Relaxed structures from a DFT study of one HCl molecule on free-standing monolayer h-BN with a ten-atom hole (two fused rings) whose 8 rim atoms each carry one H; the relaxed defect's two sides differ

They can include metastable forms, forms that only their symmetry keeps from distorting, and reference structures, such as a clean host or a free molecule. Many lattices were held, and may come from another functional. Learned potentials proposed many of the starting structures, and made any amorphous part.

A sheet (43 B, 1 Cl, 9 H and 43 N atoms), relaxed in r2SCAN+rVV10:
96
Lattice="14.9898 8.6544 0 -14.9898 8.6544 0 0 0 14" pbc="T T F"
H -12.683 8.769 5.463
H 2.114 1.97 5.58
B 3.146 2.553 5.735
N -11.83 8.27 5.673
B -10.612 9.023 5.733
N -10.618 10.471 5.746
N 1.914 14.761 5.689
H 1.041 15.264 5.654
B 3.131 15.491 5.714
N -10.611 6.125 5.825
N -9.37 8.299 5.836
B 1.867 13.342 5.814
N 3.125 3.97 5.884
N 5.62 3.972 5.924
B 4.373 4.696 5.934
B -9.37 6.853 5.869
B -8.122 9.019 5.906
N -8.122 10.462 5.912
B -9.365 11.187 5.863
B 0.618 11.173 5.946
B 3.116 11.18 5.939
N 0.611 12.618 5.885
N 3.117 12.619 5.878
B -0.634 13.311 5.934
B 4.368 13.339 5.886
H -0.637 14.507 5.9
B 1.869 4.694 5.984
B 6.867 4.693 5.996
N -8.124 6.133 5.953
N 1.871 6.137 5.997
N 4.369 6.135 5.988
N 6.864 6.134 6.042
B -6.877 6.855 5.992
B 0.618 6.852 6.032
B 3.118 6.856 5.991
B 5.616 6.856 6.025
N -6.877 8.297 5.971
N -4.38 8.294 6.046
N 0.618 8.294 6.015
N 3.118 8.297 5.995
N 5.615 8.297 6.04
B -5.628 9.016 6.01
B -3.13 9.014 6.048
B -0.631 9.012 6.024
B 1.867 9.015 5.988
B 4.366 9.018 6.007
N -5.628 10.457 6.012
N -3.13 10.455 6.041
N -0.631 10.455 5.997
N 1.867 10.456 5.953
N 4.364 10.46 5.984
B -6.874 11.182 5.982
B -4.38 11.177 6.039
B -1.881 11.172 6.02
B 5.613 11.18 6.003
N -6.876 12.623 6.016
N -1.876 12.616 6.02
N 5.616 12.621 5.962
B 6.862 13.345 5.992
H 0.622 3.016 6.116
N -6.88 3.971 6.06
N -4.385 3.973 6.135
N 0.623 4.022 6.08
B -5.634 4.694 6.084
B -3.133 4.689 6.135
B -0.628 4.69 6.112
N -5.63 6.134 6.053
N -3.131 6.13 6.099
N -0.634 6.133 6.075
N 9.356 6.133 6.11
B -4.379 6.852 6.067
B -1.88 6.852 6.079
B 8.111 6.854 6.092
N -1.881 8.294 6.054
N 8.112 8.298 6.113
B 6.863 9.018 6.073
N 6.861 10.46 6.06
N 9.354 10.463 6.144
B 8.105 11.184 6.089
N -4.382 12.616 6.062
B -5.628 13.344 6.067
B -3.134 13.34 6.081
H -0.891 1.891 6.242
B -1.902 2.529 6.211
N -1.884 3.957 6.164
B 10.607 6.851 6.158
N 10.616 8.305 6.191
B 9.359 9.021 6.152
B 11.845 9.034 6.228
N 11.847 10.467 6.214
B 10.594 11.19 6.166
N -3.179 14.756 6.154
H -2.31 15.262 6.181
H 12.903 8.477 6.266
H -12.503 8.695 7.515
Cl -13.168 9.15 8.537

A sheet (43 B, 1 Cl, 9 H and 43 N atoms), relaxed in r2SCAN+rVV10:
96
Lattice="14.9898 8.6544 0 -14.9898 8.6544 0 0 0 14" pbc="T T F"
H 1.061 15.26 5.469
H -0.645 14.506 5.649
B -11.844 6.861 5.734
N -11.82 8.28 5.705
H -12.693 8.785 5.668
N 1.919 14.773 5.687
N 0.616 12.624 5.798
B -0.635 13.319 5.795
B 1.873 13.343 5.772
N -10.605 6.136 5.862
B -9.364 6.866 5.932
N -9.367 8.31 5.924
B -10.618 9.031 5.854
N -10.62 10.48 5.943
B 0.621 11.181 5.921
N -1.872 12.629 5.946
N 3.121 12.629 5.885
B 4.374 13.352 5.916
H 2.11 1.961 5.976
B 3.146 2.557 6.007
N -8.119 6.145 6.018
N -6.873 8.309 6.039
B -8.121 9.031 5.992
N -8.12 10.474 6.012
N -3.126 10.469 6.047
N -0.627 10.466 5.985
N 1.871 10.468 5.974
N 4.369 10.472 6.036
B -9.365 11.197 6.009
B -6.871 11.195 6.048
B -4.376 11.191 6.05
B -1.877 11.185 5.994
B 3.121 11.189 5.965
N 5.619 12.633 6.012
B -3.128 13.355 6.049
N -6.877 3.983 6.131
N 3.128 3.979 6.105
N 5.622 3.983 6.069
B -8.124 4.704 6.053
B 4.376 4.707 6.099
B 6.871 4.705 6.095
N -5.626 6.147 6.126
N 4.373 6.147 6.12
N 6.869 6.146 6.129
N 9.364 6.147 6.148
N 1.875 6.151 6.148
B -6.873 6.868 6.061
B -4.376 6.866 6.139
B 0.622 6.866 6.147
B 3.122 6.869 6.118
B 5.621 6.868 6.124
N -4.376 8.307 6.099
N -1.878 8.308 6.107
N 0.622 8.308 6.087
N 3.122 8.31 6.085
N 5.62 8.31 6.119
B -5.624 9.029 6.064
B -3.127 9.028 6.086
B -0.628 9.025 6.062
B 1.871 9.027 6.05
B 4.37 9.03 6.081
B 6.868 9.031 6.142
N -5.624 10.471 6.052
N 6.865 10.473 6.125
B 5.617 11.193 6.058
N -6.872 12.636 6.081
N -4.376 12.631 6.059
B -5.622 13.358 6.099
N -4.383 3.987 6.227
B -5.63 4.708 6.163
B -3.131 4.704 6.236
B 1.872 4.708 6.175
N -3.128 6.145 6.187
N -0.631 6.15 6.193
B -1.878 6.867 6.165
B 8.118 6.867 6.154
B 10.617 6.864 6.188
N 8.118 8.311 6.177
N 10.623 8.318 6.247
B 9.365 9.033 6.217
N 9.358 10.476 6.22
B 8.11 11.196 6.16
N -3.169 14.769 6.15
H -2.298 15.273 6.188
N -3.14 1.827 6.308
B -4.392 2.549 6.254
B -1.9 2.544 6.327
H 0.62 3.034 6.297
N -1.883 3.973 6.285
N 0.624 4.04 6.263
B -0.627 4.707 6.254
H 12.909 8.491 6.337
B 11.851 9.047 6.302
H -0.889 1.907 6.373
H 1.238 15.226 7.516
Cl 0.549 15.661 8.531

A sheet (43 B, 1 Cl, 9 H and 43 N atoms), relaxed in r2SCAN+rVV10:
96
Lattice="14.9898 8.6544 0 -14.9898 8.6544 0 0 0 14" pbc="T T F"
Cl 14.823 8.693 5.774
H 14.018 8.816 6.773
H -12.688 8.759 7.11
H 1.063 15.261 7.092
N -11.814 8.264 7.206
N 1.927 14.753 7.204
B -11.848 6.841 7.259
N -10.601 6.121 7.403
B -10.619 9.014 7.369
B 1.876 13.344 7.372
H 2.111 1.945 7.493
B 3.147 2.542 7.525
B -9.365 6.851 7.476
N -9.365 8.297 7.461
B -8.122 9.017 7.545
N -10.619 10.467 7.459
B -9.366 11.183 7.545
N 0.617 12.617 7.462
N 3.124 12.617 7.466
B -0.627 13.313 7.529
B 4.375 13.34 7.478
H -0.627 14.509 7.5
N 3.127 3.966 7.635
N 5.622 3.97 7.614
B -8.124 4.691 7.626
B 4.375 4.693 7.642
N -8.117 6.131 7.58
B -6.874 6.855 7.636
N -6.873 8.296 7.612
B 1.872 9.016 7.642
N -8.119 10.462 7.563
N -5.624 10.458 7.649
N -0.626 10.456 7.623
N 1.871 10.456 7.576
N 4.37 10.459 7.619
B -6.872 11.181 7.628
B -1.876 11.173 7.643
B 0.623 11.174 7.553
B 3.121 11.181 7.554
B 5.617 11.181 7.638
N -1.87 12.619 7.635
N 5.622 12.619 7.581
N -6.876 3.971 7.727
B 1.872 4.693 7.725
B 6.871 4.691 7.668
N -5.626 6.135 7.719
N 1.875 6.136 7.718
N 4.372 6.134 7.679
N 6.869 6.134 7.715
B -4.377 6.854 7.742
B 0.623 6.853 7.74
B 3.122 6.856 7.685
B 5.62 6.855 7.699
N -4.376 8.295 7.701
N -1.877 8.295 7.724
N 0.622 8.295 7.688
N 3.122 8.297 7.663
N 5.62 8.297 7.703
B -5.625 9.016 7.654
B -3.126 9.015 7.701
B -0.626 9.014 7.68
B 4.37 9.019 7.661
B 6.866 9.019 7.74
N -3.126 10.456 7.675
N 6.865 10.46 7.719
B -4.376 11.178 7.675
N -6.872 12.624 7.671
N -4.376 12.618 7.705
B -5.623 13.344 7.724
B -3.128 13.339 7.721
H 0.625 3.017 7.837
N 0.623 4.023 7.825
B -5.632 4.697 7.77
N -3.128 6.132 7.804
N -0.631 6.136 7.806
N 9.363 6.134 7.789
B -1.877 6.855 7.783
B 8.116 6.854 7.771
N 8.117 8.298 7.796
B 8.107 11.185 7.768
N -3.172 14.756 7.825
B -4.399 2.542 7.92
N -4.384 3.976 7.866
B -3.132 4.695 7.877
B -0.625 4.694 7.872
B 10.614 6.85 7.858
N 10.618 8.305 7.939
B 9.359 9.022 7.867
N 9.356 10.464 7.861
H -2.296 15.251 7.854
N -3.147 1.819 8.04
N -1.884 3.963 7.957
B -1.908 2.544 8.083
B 11.829 9.044 8.058
H -0.9 1.913 8.226
H 12.888 8.481 8.17
